Relaxed structures: amorphous SiO2/HfO2 with an oxide layer of 50% Eu and 50% Ho

Each slab has the added oxide between SiO2 below and HfO2 above. Learned potentials melted, quenched and relaxed it. DFT then relaxed only its middle, for up to 12 steps.

A slab (Eu4Hf24Ho4O108Si24), relaxed in r2SCAN:
164
Lattice="10.5 0 0 0 10.5 0 0 0 29" pbc="T T F"
O 4.412 6.795 5.109
O 7.144 5.593 5.21
O 6.762 8.245 5.248
O 9.366 8.758 5.257
O 7.743 0.365 5.442
O 1.712 7.989 5.439
O 1.966 5.513 5.645
Si 6.051 6.814 5.624
O 9.973 4.476 5.691
Si 2.872 6.86 5.829
Si 7.913 9.271 5.837
O 7.751 3.126 5.987
Si 8.308 4.665 6.013
O 5.55 1.588 6.118
Si 0.274 8.526 6.077
Si 7.18 1.645 6.318
Si 0.908 4.649 6.55
O 0.64 10.018 6.568
O 3.124 0.401 6.669
O 1.903 3.441 7.073
Si 4.538 0.977 7.236
O 5.881 6.712 7.236
O 10.245 7.582 7.276
O 8.402 5.485 7.411
O 3.268 7.054 7.407
Si 1.796 0.036 7.539
O 7.734 9.245 7.486
O 4.245 4.676 7.611
O 7.498 1.3 7.896
O 0.429 5.288 7.983
Si 4.544 6.226 7.994
Si 3.195 3.532 8.085
Si 9.655 6.299 8.061
O 5.365 10.351 8.086
O 4.045 2.17 8.194
O 1.057 1.199 8.433
Si 6.973 10.341 8.444
O 2.264 9.379 8.584
O 9.204 6.801 9.5
O 2.679 3.902 9.575
O 4.78 6.501 9.569
Si 0.635 0.853 9.972
O 0.113 9.795 9.953
O 7.144 10.24 10.034
Si 1.621 9.136 10.053
O 2.234 0.203 10.657
O 7.096 5.692 10.674
Si 5.494 5.795 10.85
Si 8.62 6.2 10.875
O 4.902 4.306 10.975
O 10.48 1.667 11.113
Si 3.305 3.922 11.078
O 1.67 7.966 11.07
O 4.926 0.365 11.33
O 9.726 5.064 11.294
Si 6.575 0.31 11.468
O 3.248 2.39 11.614
Si 3.437 0.819 11.721
O 7.249 1.757 11.812
O 8.649 7.343 12.01
O 2.614 4.888 12.111
O 5.198 6.725 12.184
O 6.968 9.81 12.644
Si 9.937 4.357 12.758
Ho 0.321 7.599 12.832
O 0.639 3.316 13.003
O 2.833 0.342 13.126
O 8.379 3.925 13.083
Si 7.584 2.475 13.248
Eu 0.524 1.089 13.274
Ho 7.141 8.02 13.547
Si 4.198 6.765 13.551
O 2.584 7.11 13.626
O 10.472 5.612 13.731
O 8.819 1.639 14.009
O 0.538 9.405 13.99
O 6.24 2.613 14.085
Ho 2.05 4.75 14.181
O 4.329 5.331 14.272
O 4.937 8.006 14.324
O 9.046 7.723 14.582
Eu 2.893 9.278 14.798
O 10.148 3.573 15.404
Si 9.382 2.169 15.584
Eu 5.346 3.859 15.607
O 10.353 0.849 15.812
Ho 9.161 5.583 15.762
Hf 9.9 9.046 15.907
O 2.66 0.503 16.122
O 7.178 4.92 16.13
O 2.794 4.09 16.183
O 1.513 8.157 16.184
O 8.052 2.326 16.436
O 8.026 9.536 16.441
O 9.272 7.42 17.169
Hf 1.659 0.842 17.713
Eu 6.98 0.824 17.654
O 5.721 2.949 17.733
O 9.353 4.817 17.763
O 5.73 9.322 17.799
O 0.333 9.638 17.839
O 0.593 2.624 17.886
Hf 2.022 4.137 17.997
O 1.233 6.04 18.055
Hf 1.855 7.983 18.143
Hf 7.504 8.151 18.093
Hf 7.474 4.196 18.247
O 6.572 6.226 18.251
O 2.968 2.219 18.594
O 2.777 9.869 18.721
O 3.7 7.505 18.794
O 8.107 2.32 18.968
O 3.681 4.654 19.046
O 8.083 9.957 19.012
Hf 4.66 2.774 19.444
Hf 9.963 6.017 19.37
Hf 4.63 9.462 19.404
Hf 9.906 2.806 19.548
Hf 5.026 6.151 19.509
O 8.754 7.66 19.643
Hf 9.859 9.507 19.613
O 5.455 0.869 19.722
O 0.345 0.881 19.917
O 0.772 7.91 19.913
O 6.015 4.319 19.982
O 0.795 4.351 19.954
O 8.673 4.562 19.973
O 5.939 7.966 20.044
O 4.781 2.639 21.63
O 10.035 2.638 21.605
O 4.78 6.139 21.628
O 10.034 6.137 21.605
O 4.78 9.638 21.629
O 10.033 9.637 21.605
O 2.063 2.631 21.815
O 7.308 2.641 21.813
O 2.062 6.133 21.812
O 7.307 6.138 21.814
O 2.063 9.634 21.815
O 7.305 9.639 21.816
Hf 0.948 0.883 22.093
Hf 6.193 0.889 22.11
Hf 0.948 4.383 22.09
Hf 6.193 4.388 22.111
Hf 0.948 7.884 22.091
Hf 6.193 7.887 22.111
Hf 3.528 2.632 23.212
Hf 8.785 2.638 23.193
Hf 3.527 6.133 23.21
Hf 8.785 6.137 23.193
Hf 3.528 9.632 23.212
Hf 8.784 9.637 23.193
O 2.38 0.882 23.633
O 4.823 0.886 23.585
O 7.637 0.89 23.628
O 10.076 0.887 23.561
O 2.38 4.383 23.628
O 4.824 4.386 23.587
O 7.639 4.389 23.629
O 10.079 4.384 23.561
O 2.38 7.882 23.629
O 4.824 7.884 23.586
O 7.638 7.887 23.627
O 10.077 7.888 23.56

A slab (Eu4Hf24Ho4O108Si24), relaxed in r2SCAN:
164
Lattice="10.5 0 0 0 10.5 0 0 0 29" pbc="T T F"
O 4.008 6.889 5.151
O 0.987 2.714 5.289
O 1.86 5.415 5.278
O 1.375 8.033 5.335
O 0.278 0.039 5.482
O 5.607 4.732 5.521
O 6.736 7.254 5.536
Si 2.464 6.873 5.748
O 9.162 8.438 5.689
Si 5.41 6.345 5.845
O 5.872 1.86 5.872
Si 0.933 4.253 5.911
O 9.908 4.815 6.016
Si 0.179 8.973 5.988
Si 1.073 1.298 6.141
O 6.916 9.828 6.135
Si 6.163 3.413 6.339
Si 7.649 8.38 6.327
O 2.594 0.757 6.362
O 7.766 3.491 6.357
Si 6.219 0.589 6.869
Si 8.824 4.387 7.157
O 1.383 4.031 7.44
O 5.21 6.527 7.444
O 2.664 7.051 7.368
O 4.829 0.07 7.565
O 0.377 8.959 7.587
O 0.527 1.597 7.671
Si 3.307 0.58 7.817
O 5.564 3.476 7.839
O 8.032 5.595 7.837
O 7.77 8.082 7.937
O 7.292 1.156 7.981
Si 3.836 6.4 8.295
O 3.392 2.081 8.44
Si 0.557 3.048 8.419
O 9.531 3.603 8.397
O 3.46 4.846 8.418
Si 4.21 3.451 8.703
O 2.446 10.055 8.779
Si 8.004 6.814 8.916
Si 0.979 9.445 9.01
O 0.122 0.144 9.644
Si 6.998 0.691 9.585
O 9.45 6.945 9.663
O 1.214 3.075 9.872
O 3.972 6.775 9.865
O 5.889 1.829 10.022
O 6.489 9.723 9.959
O 7.042 6.558 10.188
O 1.015 8.286 10.178
O 4.529 3.924 10.346
O 8.328 1.051 10.477
Si 9.648 0.244 10.902
Si 10.099 7.805 10.889
Si 3.825 5.528 11.004
Si 5.592 2.854 11.223
Si 1.105 3.963 11.245
O 2.27 5.134 11.168
O 9.296 9.192 11.247
Ho 5.854 8.095 11.366
O 10.095 4.386 11.457
O 6.783 3.674 11.798
Ho 8.236 5.216 11.86
O 10.413 0.923 12.138
O 4.55 2.126 12.208
O 4.739 6.049 12.162
O 9.963 6.937 12.239
O 1.627 2.977 12.433
O 4.97 9.975 12.578
O 2.521 0.6 12.988
Si 4.165 0.784 13.016
Si 1.151 1.54 12.971
O 7.267 8.05 12.97
O 7.693 1.717 13.874
Eu 6.871 10.143 14.028
O 8.247 4.561 14.088
Eu 9.157 7.719 14.243
O 9.137 9.802 14.338
O 0.75 1.671 14.518
O 4.568 1.104 14.556
Si 7.797 3.057 14.692
Eu 4.504 4.263 15.563
O 0.101 6.241 15.609
Eu 2.591 1.17 15.691
O 9.082 2.947 15.736
O 6.497 3.275 15.691
Ho 9.706 0.72 15.789
O 5.156 6.24 15.851
O 7.952 6.652 16.033
Hf 9.165 4.996 16.059
O 7.104 9.8 16.125
O 1.197 10.073 16.246
O 2.599 3.298 16.395
Hf 6.429 6.412 17.288
Ho 1.148 6.563 17.573
O 7.946 1.346 17.738
O 5.249 4.479 17.741
O 10.403 4.592 17.73
O 7.815 4.675 17.669
O 5.346 1.283 17.817
O 0.117 1.439 17.827
O 2.589 1.131 17.923
O 5.736 8.256 17.948
O 10.437 8.369 17.882
Hf 6.652 10.174 17.935
Hf 6.717 2.949 18.069
O 2.661 8.077 18.114
Hf 1.528 3.083 18.183
Hf 1.444 9.833 18.233
O 2.462 5.054 18.438
O 8.062 6.637 19.142
O 8.182 9.863 19.226
Hf 9.313 1.316 19.328
Hf 4.021 1.18 19.398
Hf 4.104 4.606 19.418
Hf 9.178 4.82 19.371
Hf 9.268 8.178 19.44
Hf 4.239 8.345 19.357
O 2.928 2.908 19.621
O 8.119 3.042 19.571
O 2.963 9.963 19.681
O 0.152 3.045 19.848
O 5.462 2.969 19.817
O 0.09 6.445 19.802
O 4.978 6.449 19.767
O 5.44 10.038 19.814
O 0.161 10.089 19.852
O 4.22 1.241 21.491
O 9.471 1.244 21.48
O 4.22 4.74 21.491
O 9.474 4.746 21.477
O 4.216 8.248 21.492
O 9.47 8.255 21.477
O 1.502 1.245 21.683
O 6.748 1.242 21.685
O 1.503 4.742 21.679
O 6.748 4.745 21.678
O 1.5 8.247 21.684
O 6.746 8.245 21.679
Hf 0.388 2.993 21.962
Hf 5.635 2.993 21.972
Hf 0.389 6.494 21.961
Hf 5.634 6.494 21.972
Hf 0.386 9.997 21.965
Hf 5.632 9.994 21.975
Hf 2.972 1.242 23.077
Hf 8.226 1.243 23.068
Hf 2.971 4.74 23.075
Hf 8.225 4.745 23.062
Hf 2.97 8.244 23.078
Hf 8.223 8.245 23.064
O 4.268 2.989 23.448
O 9.519 2.996 23.433
O 4.269 6.492 23.448
O 9.521 6.497 23.43
O 9.52 9.997 23.44
O 1.824 2.994 23.499
O 7.079 2.997 23.493
O 1.827 6.491 23.493
O 7.08 6.496 23.491
O 1.824 9.995 23.498
O 4.268 9.993 23.453
O 7.078 9.992 23.497

A slab (Eu4Hf24Ho4O108Si24), relaxed in r2SCAN:
164
Lattice="10.5 0 0 0 10.5 0 0 0 29" pbc="T T F"
O 7.545 0.778 5.098
O 10.329 0.141 5.214
O 1.851 8.677 5.326
O 4.796 1.503 5.442
O 2.401 5.958 5.544
O 2.276 0.732 5.592
O 6.737 3.185 5.61
Si 8.825 0.057 5.826
O 4.416 7.71 5.827
O 8.548 8.969 5.821
Si 6.364 1.635 5.855
Si 1.202 10.078 5.919
O 6.147 5.694 6.022
Si 2.773 7.508 5.979
O 2.776 3.269 6.102
Si 3.366 1.736 6.209
Si 2.027 4.667 6.512
O 0.393 4.509 6.558
Si 6.69 4.343 6.722
O 9.346 6.672 6.762
Si 5.548 6.995 6.783
Si 8.456 7.984 7.087
O 8.212 4.478 7.265
O 6.854 7.806 7.295
O 8.913 0.657 7.358
O 6.475 1.238 7.437
Si 9.656 5.201 7.373
O 0.888 9.844 7.51
O 2.497 7.604 7.579
O 3.584 1.217 7.724
O 5.593 3.934 7.865
O 2.55 5.073 8
O 4.798 6.534 8.144
Si 7.773 1.135 8.421
O 9.142 8.653 8.392
Si 3.217 6.475 8.49
Si 0.05 9.358 8.812
O 7.714 2.68 8.864
O 10.115 5.268 8.921
Si 3.719 1.218 9.31
Si 6.213 3.167 9.265
O 0.884 8.314 9.637
O 7.521 0.185 9.673
O 3.748 10.154 9.705
O 10.286 0.178 9.794
O 5.052 2.133 9.804
O 2.509 2.098 9.908
O 2.888 6.629 10.042
Si 10.448 5.144 10.494
O 0.957 3.941 10.736
Si 1.72 7.516 10.745
O 6.702 3.752 10.774
O 9.059 2.409 10.935
Si 9.953 1.075 11.106
O 0.55 6.466 11.236
Si 1.858 2.708 11.253
Si 3.764 9.587 11.28
O 9.075 4.944 11.415
Eu 7.106 9.435 11.446
O 5.111 8.733 11.459
Si 8.143 3.563 11.647
O 2.463 8.606 11.645
O 0.828 1.557 11.842
O 3.579 0.471 12.06
O 9.154 0.23 12.222
Eu 4.989 2.688 12.518
O 2.812 3.025 12.477
O 6.363 0.639 12.685
O 5.51 4.766 12.981
O 8.737 8.429 13.023
O 7.911 3.355 13.216
Si 9.586 9.762 13.473
Ho 9.632 6.142 13.568
O 0.682 9.704 13.645
O 1.088 6.829 13.717
Eu 2.266 0.913 13.901
O 7.415 6.644 14.118
Si 6.029 5.721 14.156
Si 5.92 0.55 14.26
O 4.462 1.287 14.359
O 4.936 6.848 14.485
O 2.939 9.431 14.861
O 6.081 9.495 14.872
O 8.997 10.194 14.939
O 6.83 1.587 15.097
O 9.457 4.576 15.113
Hf 1.25 8.193 15.066
Hf 7.87 3.382 15.378
Hf 7.958 8.318 15.39
O 6.377 4.746 15.47
O 9.788 7.459 15.46
Hf 4.32 8.265 15.631
O 1.35 1.279 15.96
O 2.602 7.096 16.055
Eu 9.988 0.507 17.013
O 8.298 2.04 16.957
O 7.712 7.056 16.956
O 1.063 9.227 17.005
Ho 9.749 5.708 17.107
O 8.072 9.521 17.144
O 4.638 9.567 17.21
Ho 2.908 0.55 17.345
O 4.656 1.776 17.279
O 7.982 4.424 17.333
O 1.262 4.817 17.338
O 4.792 7.046 17.277
Ho 6.451 0.657 17.406
O 4.585 4.528 17.418
Hf 3.013 5.783 17.599
Hf 6.32 5.676 17.675
O 9.92 7.33 18.601
O 10.152 2.114 18.665
O 2.668 2.178 18.772
Hf 4.618 3.078 18.836
Hf 8.307 3.094 18.841
Hf 8.12 8.387 18.824
Hf 1.131 3.458 18.893
O 2.748 7.307 18.854
Hf 4.694 8.436 18.9
Hf 1.053 8.534 18.884
O 6.528 2.103 19.003
O 6.427 7.225 19.119
O 6.344 4.563 19.335
O 9.822 4.576 19.289
O 2.849 9.806 19.275
O 6.366 9.758 19.27
O 9.88 9.807 19.251
O 2.912 4.628 19.36
O 1.118 8.66 20.948
O 4.627 8.659 20.948
O 8.137 8.661 20.948
O 1.125 3.409 20.956
O 4.626 3.409 20.953
O 8.129 3.411 20.951
O 1.125 0.687 21.143
O 4.626 0.684 21.144
O 8.128 0.687 21.14
O 1.124 5.935 21.144
O 4.625 5.934 21.145
O 8.126 5.937 21.14
Hf 2.873 4.82 21.438
Hf 6.376 4.821 21.435
Hf 9.874 4.818 21.436
Hf 2.873 10.073 21.431
Hf 6.379 10.072 21.43
Hf 9.876 10.068 21.433
Hf 1.125 2.153 22.538
Hf 4.627 2.156 22.535
Hf 8.128 2.154 22.533
Hf 1.123 7.407 22.532
Hf 4.626 7.406 22.532
Hf 8.128 7.406 22.531
O 2.876 3.449 22.911
O 6.378 3.448 22.906
O 9.872 3.446 22.91
O 2.872 8.7 22.9
O 6.378 8.699 22.9
O 9.877 8.698 22.911
O 2.876 1.007 22.959
O 6.377 1.007 22.958
O 9.876 1.003 22.961
O 2.874 6.26 22.96
O 6.376 6.259 22.959
O 9.873 6.255 22.96

A slab (Eu4Hf24Ho4O108Si24), relaxed in r2SCAN:
164
Lattice="10.5 0 0 0 10.5 0 0 0 29" pbc="T T F"
O 3.939 5.173 5.183
O 6.318 6.711 5.16
O 8.316 8.392 5.339
O 1.421 1.264 5.414
O 9.181 1.003 5.48
O 1.202 4.577 5.478
O 3.978 0.631 5.615
O 5.67 9.144 5.647
O 0.269 9.429 5.615
O 8.992 4.563 5.677
O 10.44 6.802 5.686
O 6.534 1.057 5.839
Si 5.37 5.598 5.852
Si 6.825 8.054 5.921
Si 0.126 0.5 5.997
O 6.305 4.277 6.008
Si 9.786 8.22 6.045
Si 2.709 4.539 6.071
Si 10.389 5.257 6.159
Si 5.329 0.082 6.289
Si 2.78 1.459 6.283
O 3.137 3.019 6.368
Si 7.97 1.132 6.562
Si 7.769 4.099 6.667
O 8.038 2.604 7.197
O 4.993 6.322 7.252
O 2.613 5.385 7.455
O 0.086 0.824 7.61
O 7.034 8.044 7.55
O 9.595 8.329 7.66
O 8.042 10.459 7.673
O 2.591 0.856 7.784
O 10.423 5.112 7.794
O 5.168 0.045 7.912
O 7.86 4.992 8.016
Si 8.206 8.943 8.239
Si 3.793 6.082 8.296
Si 1.27 0.757 8.711
O 3.197 7.552 8.722
Si 9.235 4.966 8.886
O 1.507 9.768 9.317
Si 4.889 0.349 9.492
O 4.099 5.2 9.621
O 9.554 3.6 9.688
Si 2.699 8.709 9.772
O 8.295 8.901 9.844
O 4.15 1.728 9.855
O 0.988 1.865 9.869
O 9.111 6.049 10.077
O 4.023 9.607 10.097
O 6.365 0.381 10.193
O 6.521 6.09 10.257
O 8.877 1.301 10.589
Si 10.065 2.386 10.592
Si 5.066 5.728 10.866
O 2.051 7.956 11.021
Eu 3.114 3.007 11.139
Si 7.876 6.061 11.141
Si 7.447 0.884 11.26
Si 8.665 8.803 11.428
O 5.194 4.224 11.597
O 4.476 6.896 11.69
O 10.216 8.853 11.769
O 8.049 7.413 12.018
O 6.827 2.148 12.061
O 0.135 2.734 12.052
O 7.734 4.719 12.059
O 7.866 10.061 12.175
Si 1.117 8.187 12.349
Si 6.508 3.699 12.486
O 3.344 2.342 13.066
O 1.053 6.799 13.128
O 1.968 9.293 13.21
Ho 3.972 7.936 13.521
Si 10.412 2.52 13.716
O 8.865 2.437 14.035
O 6.138 3.799 14.022
O 0.763 1.226 14.251
O 0.868 3.691 14.344
O 3.95 6.039 14.334
O 5.919 8.037 14.321
Hf 2.494 2.349 14.811
O 10.023 9.102 14.918
Eu 1.882 5.76 14.992
Eu 7.825 9.127 14.957
Hf 1.319 9.675 15.168
Ho 7.282 2.568 15.396
Eu 5.961 5.972 15.393
O 2.465 7.993 15.451
O 2.9 0.626 15.693
O 3.179 3.919 15.765
O 7.765 4.462 16.089
O 7.569 0.517 16.183
O 7.714 7.37 16.202
O 4.638 5.868 17.284
O 1.516 9.643 17.33
O 2.002 5.74 17.439
O 4.461 2.252 17.589
O 1.912 2.434 17.569
O 9.717 2.357 17.617
O 9.913 5.893 17.61
Ho 3.053 7.732 17.572
O 4.325 9.565 17.623
Hf 3.009 0.668 17.799
Hf 3.206 4.099 17.797
Hf 8.68 4.225 17.824
O 9.268 9.401 17.861
Hf 8.396 0.79 18.026
Hf 8.482 7.418 18.015
O 7.245 2.72 18.106
O 7.603 5.622 18.675
O 6.785 8.064 18.816
O 6.794 0.469 19.159
Hf 5.613 2.251 19.191
Hf 0.601 2.417 19.197
Hf 0.696 5.888 19.185
Ho 5.645 6.074 19.185
O 1.586 7.725 19.176
Hf 0.417 9.409 19.151
Hf 5.448 9.415 19.256
O 1.641 0.611 19.36
O 1.804 4.146 19.396
O 4.587 4.067 19.52
O 4.29 0.703 19.68
O 9.65 0.723 19.687
O 9.755 4.116 19.654
O 9.673 7.607 19.713
O 4.295 7.746 19.686
O 0.316 2.402 21.332
O 5.567 2.403 21.334
O 0.317 5.912 21.33
O 5.567 5.908 21.334
O 0.318 9.41 21.331
O 5.567 9.409 21.334
O 3.039 2.413 21.528
O 8.289 2.414 21.528
O 3.04 5.912 21.529
O 8.288 5.912 21.526
O 3.039 9.411 21.527
O 8.291 9.411 21.527
Hf 4.155 0.662 21.817
Hf 9.405 0.662 21.815
Hf 4.154 4.163 21.82
Hf 9.402 4.164 21.817
Hf 4.154 7.663 21.817
Hf 9.405 7.662 21.815
Hf 1.569 2.409 22.916
Hf 6.819 2.41 22.918
Hf 1.568 5.911 22.916
Hf 6.819 5.911 22.919
Hf 1.569 9.411 22.916
Hf 6.821 9.41 22.918
O 0.275 0.662 23.288
O 2.716 0.661 23.341
O 5.527 0.662 23.29
O 7.968 0.661 23.34
O 0.276 4.163 23.286
O 2.717 4.161 23.344
O 5.526 4.161 23.292
O 7.967 4.163 23.344
O 0.275 7.663 23.288
O 2.717 7.661 23.342
O 5.526 7.665 23.29
O 7.968 7.66 23.342

A slab (Eu4Hf24Ho4O108Si24), relaxed in r2SCAN:
164
Lattice="10.5 0 0 0 10.5 0 0 0 29" pbc="T T F"
O 1.486 5.811 5.024
O 1.448 0.438 5.317
O 2.027 2.975 5.279
O 0.643 8.482 5.38
O 9.312 0.175 5.698
O 3.98 1.221 5.695
Si 1.259 4.335 5.737
O 10.128 4.132 5.776
O 6.756 0.891 5.86
Si 1.515 7.2 5.933
O 5.111 9.277 5.941
Si 0.287 9.986 5.939
Si 2.407 1.551 6.013
O 3.102 7.544 6.146
Si 5.26 0.381 6.266
Si 8.188 0.898 6.672
Si 4.492 8.036 6.824
O 8.543 2.497 6.999
Si 9.067 4.085 7.032
O 7.865 5.227 6.953
O 5.612 6.841 7.02
O 1.867 4.511 7.24
O 0.76 6.857 7.339
O 2.063 1.444 7.644
O 0.387 9.993 7.563
Si 6.961 6.324 7.819
O 5.217 0.581 7.866
O 8.077 10.421 8.018
Si 0.943 5.465 8.16
O 10.018 4.666 8.283
O 7.754 7.709 8.251
O 4.125 8.691 8.281
Si 0.948 0.635 8.564
Si 7.786 9.161 8.976
Si 4.861 9.972 8.974
O 6.528 5.494 9.119
O 10.129 1.313 9.263
O 1.599 5.803 9.58
O 6.289 9.362 9.618
O 1.754 10.427 9.762
O 4.209 6.218 10.111
O 8.971 9.453 10.085
Si 5.508 5.268 10.334
Si 9.128 0.673 10.448
O 4.976 3.734 10.423
O 4.243 10.482 10.37
Si 2.722 5.962 10.741
Si 2.778 0.546 10.84
O 7.635 1.11 10.805
O 2.845 2.142 10.775
Si 3.778 3.279 11.489
O 2.776 4.574 11.581
O 6.309 5.503 11.727
O 2.354 7.214 11.683
O 9.993 0.637 11.813
O 8.418 7.176 11.824
Ho 9.917 8.585 12.181
O 2.388 10.461 12.267
Ho 6.477 10.011 12.351
Si 7.221 6.563 12.695
O 4.492 2.824 12.825
Eu 6.815 3.324 13.005
O 9.033 2.69 13.143
O 6.188 7.774 13.112
O 8.458 9.777 13.056
Si 8.964 0.985 13.277
Si 2.136 7.202 13.348
O 0.547 7.28 13.457
O 7.203 1.13 13.672
Si 3.069 10.187 13.719
O 4.676 10.373 13.685
O 7.735 5.444 13.804
O 3.138 6.147 14.019
O 2.807 8.599 13.96
O 10.168 0.69 14.354
Ho 9.976 4.251 14.511
O 2.324 0.545 14.844
O 1.15 2.847 14.98
O 6.245 3.386 15.055
Eu 4.826 7.747 15.083
Si 0.884 1.268 15.255
Eu 5.454 1.305 15.596
Eu 2.902 4.444 15.583
O 0.912 5.48 15.647
O 6.851 7.337 15.852
O 9.073 9.073 15.935
O 9.018 3.506 16.148
Ho 7.012 4.999 16.19
O 4.578 5.897 16.365
O 4.739 9.569 16.398
Si 8.225 7.829 16.509
O 4.055 2.777 16.564
O 8.992 6.372 16.583
O 0.473 0.826 16.769
Hf 0.341 6.184 17.396
Hf 9.8 9.918 17.647
O 5.831 1.183 17.848
O 0.39 8.156 17.785
O 2.308 5.011 17.892
O 8.558 0.999 18.09
Hf 9.278 2.97 18.081
O 7.556 4.093 18.08
O 2.942 8.033 18.137
O 8.077 8.405 18.051
Hf 4.042 6.232 18.35
Hf 4.35 9.592 18.345
O 3.213 0.876 18.37
Hf 4.444 2.567 18.508
O 10.25 4.65 18.478
O 5.44 7.632 18.64
O 5.111 4.576 18.745
O 0.611 2.55 19.236
O 0.542 10.049 19.356
Hf 7.133 0.951 19.569
O 0.744 6.432 19.642
Hf 1.531 8.241 19.592
Hf 1.457 4.526 19.727
O 5.841 9.873 19.67
Hf 1.806 1.052 19.771
Hf 7.043 8.152 19.756
Hf 6.8 4.33 19.884
O 5.875 2.508 19.992
O 8.363 2.806 20.068
O 3.007 2.873 20.055
O 3.164 6.085 20.146
O 7.608 6.232 20.131
O 2.997 9.671 20.148
O 8.297 9.775 20.159
O 4.845 1 21.716
O 10.092 1.01 21.704
O 4.849 4.503 21.714
O 10.094 4.507 21.708
O 4.849 7.995 21.719
O 10.097 8.004 21.709
O 2.318 0.995 21.9
O 7.565 1.01 21.908
O 2.319 4.495 21.902
O 7.567 4.512 21.913
O 2.323 7.994 21.907
O 7.567 8.007 21.911
Hf 3.435 2.747 22.193
Hf 8.681 2.76 22.193
Hf 3.437 6.243 22.197
Hf 8.682 6.259 22.197
Hf 3.435 9.746 22.198
Hf 8.68 9.759 22.191
Hf 0.845 0.998 23.288
Hf 6.097 1.005 23.302
Hf 0.846 4.495 23.291
Hf 6.096 4.505 23.304
Hf 0.847 7.996 23.293
Hf 6.098 8.003 23.306
O 1.994 2.744 23.715
O 4.802 2.755 23.671
O 7.245 2.756 23.724
O 10.053 2.755 23.664
O 1.992 6.243 23.716
O 4.799 6.247 23.679
O 7.245 6.259 23.73
O 10.051 6.253 23.67
O 1.99 9.745 23.715
O 4.799 9.752 23.677
O 7.242 9.757 23.721
O 10.049 9.759 23.662

A slab (Eu4Hf24Ho4O108Si24), relaxed in r2SCAN:
164
Lattice="10.5 0 0 0 10.5 0 0 0 29" pbc="T T F"
O 1.109 0.936 5.239
O 3.78 10.468 5.16
O 9.047 0.356 5.449
O 6.567 9.819 5.419
O 8.426 7.992 5.577
Si 2.573 0.771 5.919
Si 8.095 9.594 5.951
Si 10.237 1.318 6.074
O 10.096 2.97 6.084
O 6.473 6.124 6.076
Si 5.128 10.182 6.084
O 3.135 2.263 6.258
O 8.878 5.301 6.323
Si 7.968 6.648 6.433
O 5.051 3.951 6.603
O 5.435 1.147 6.766
Si 9.962 4.317 7.046
O 4.681 8.892 6.969
Si 4.541 2.48 7.054
Si 5.628 5.337 7.226
O 0.673 5.413 7.325
O 2.347 10.496 7.355
O 10.433 0.871 7.628
O 8.275 9.634 7.564
O 2.32 7.533 7.744
O 4.578 6.407 7.834
O 7.896 7.128 8.002
Si 3.906 7.888 7.983
Si 0.96 6.769 8.219
O 10.276 7.886 8.207
O 6.603 4.826 8.425
Si 1.273 0.52 8.459
O 9.624 3.639 8.493
Si 8.754 8.41 8.515
O 4.354 2.448 8.661
O 1.581 1.821 9.404
O 3.955 8.621 9.413
O 0.461 5.907 9.601
O 1.454 9.784 9.567
Si 10.051 4.575 9.822
Si 7.006 4.74 9.988
O 8.132 8.776 9.968
Si 4.748 3.022 10.121
Si 2.589 8.878 10.335
O 6.344 3.319 10.382
O 8.561 4.929 10.368
O 3.855 4.299 10.5
O 2.176 7.402 10.764
Si 0.975 2.165 10.881
O 0.372 3.659 10.867
O 6.325 5.9 10.955
O 10.306 1.111 11.204
O 4.464 1.827 11.178
Si 7.363 9.174 11.365
Eu 3.725 6.111 11.625
O 5.765 9.548 11.563
O 3.175 9.591 11.668
O 8.095 10.49 11.857
O 2.032 2.055 12.112
O 7.526 7.864 12.284
Si 9.521 0.453 12.444
Si 3.592 1.966 12.504
Si 6.868 6.402 12.451
Si 4.511 9.71 12.594
O 5.456 6.365 13.248
O 10.29 9.731 13.157
O 7.971 5.606 13.297
O 4.031 0.644 13.351
O 3.915 3.243 13.468
O 9.122 1.587 13.578
O 2.724 5.711 13.601
O 4.519 8.814 13.93
Si 3.044 4.296 14.358
O 6.548 1.779 14.579
Si 7.961 1.1 14.69
O 8.035 9.966 14.707
O 1.625 3.85 14.934
Hf 9.917 9.539 15.104
Hf 8.374 5.996 15.18
O 10.024 7.532 15.181
O 0.94 0.362 15.313
Ho 2.999 10.081 15.258
Eu 4.992 6.875 15.408
Ho 1.196 6.189 15.479
O 3.991 4.684 15.638
O 9.79 4.747 15.755
O 2.856 7.82 15.789
Ho 0.314 2.465 15.932
O 6.94 4.815 15.943
Ho 5.49 2.946 15.981
O 8.796 1.408 16.069
O 3.675 1.341 16.161
O 7.297 7.418 16.23
O 1.623 6.036 17.604
O 9.645 9.69 17.552
O 6.93 2.526 17.686
O 1.822 2.854 17.711
O 1.838 10.014 17.74
Eu 8.328 4.381 17.83
O 4.41 6.188 17.795
O 9.743 2.639 17.923
O 9.349 6.429 17.869
Hf 8.255 8.161 17.944
O 4.4 9.871 17.854
O 7.113 9.886 17.865
O 4.373 2.98 17.988
Hf 8.264 0.999 18.131
Hf 3.106 1.089 18.128
Eu 2.966 8.058 18.076
Hf 3.013 4.555 18.206
O 6.739 7.824 19.204
O 6.685 4.622 19.345
Hf 0.412 9.823 19.312
Hf 5.741 2.768 19.447
Hf 0.253 6.281 19.353
Hf 5.684 9.783 19.36
Hf 0.508 2.828 19.459
Hf 5.523 6.262 19.48
O 1.347 8.008 19.527
O 1.559 1.099 19.623
O 1.573 4.583 19.621
O 6.828 1.056 19.685
O 9.501 0.913 19.785
O 4.308 1.078 19.816
O 9.562 4.534 19.834
O 9.393 8.172 19.789
O 4.172 4.616 19.9
O 4.334 8.05 19.905
O 0.148 2.802 21.498
O 5.401 2.803 21.503
O 0.151 6.298 21.496
O 5.4 6.304 21.504
O 0.15 9.8 21.498
O 5.404 9.799 21.502
O 2.876 2.805 21.7
O 8.121 2.803 21.691
O 2.874 6.306 21.698
O 8.123 6.306 21.691
O 2.873 9.807 21.7
O 8.125 9.803 21.692
Hf 3.989 1.055 21.991
Hf 9.238 1.055 21.98
Hf 3.99 4.557 21.988
Hf 9.238 4.554 21.978
Hf 3.987 8.057 21.99
Hf 9.24 8.054 21.979
Hf 1.402 2.804 23.084
Hf 6.655 2.802 23.086
Hf 1.401 6.302 23.084
Hf 6.657 6.304 23.085
Hf 1.4 9.803 23.085
Hf 6.657 9.801 23.086
O 0.109 1.054 23.453
O 2.549 1.055 23.515
O 5.363 1.053 23.46
O 7.804 1.053 23.507
O 0.108 4.555 23.452
O 2.55 4.554 23.512
O 5.362 4.557 23.461
O 7.803 4.554 23.504
O 0.108 8.054 23.453
O 2.548 8.054 23.513
O 5.362 8.059 23.46
O 7.805 8.052 23.509
